Relaxed structures from a DFT study of gaseous CHFClI; name: chlorofluoroiodomethane

They can include metastable forms and fragments. An ion may have rearranged or come apart. Learned potentials proposed many of the starting structures.

The neutral form of CHFClI (1 C, 1 Cl, 1 F, 1 H and 1 I atoms, singlet), relaxed in ωB97X-D3(BJ):
5
pbc="F F F"
C -0.12 -0.06 -0.103
H -0.27 -1.022 -0.586
F -1.324 0.494 0.172
Cl 0.773 0.984 -1.192
I 0.941 -0.397 1.709

The cation of CHFClI (1 C, 1 Cl, 1 F, 1 H and 1 I atoms, charge +1, doublet), relaxed in ωB97X-D3(BJ):
5
pbc="F F F"
C -0.129 -0.076 0.242
H -1.198 -0.237 0.372
F 0.494 0.222 1.355
Cl 0.645 -1.342 -0.676
I 0.187 1.433 -1.294

The anion of CHFClI (1 C, 1 Cl, 1 F, 1 H and 1 I atoms, charge -1, doublet), relaxed in ωB97X-D3(BJ):
5
pbc="F F F"
C -0.409 0.477 -0.394
H 0.134 0.017 0.44
F -1.658 0.03 -0.591
Cl 0.445 0.733 -1.861
I 1.487 -1.256 2.406
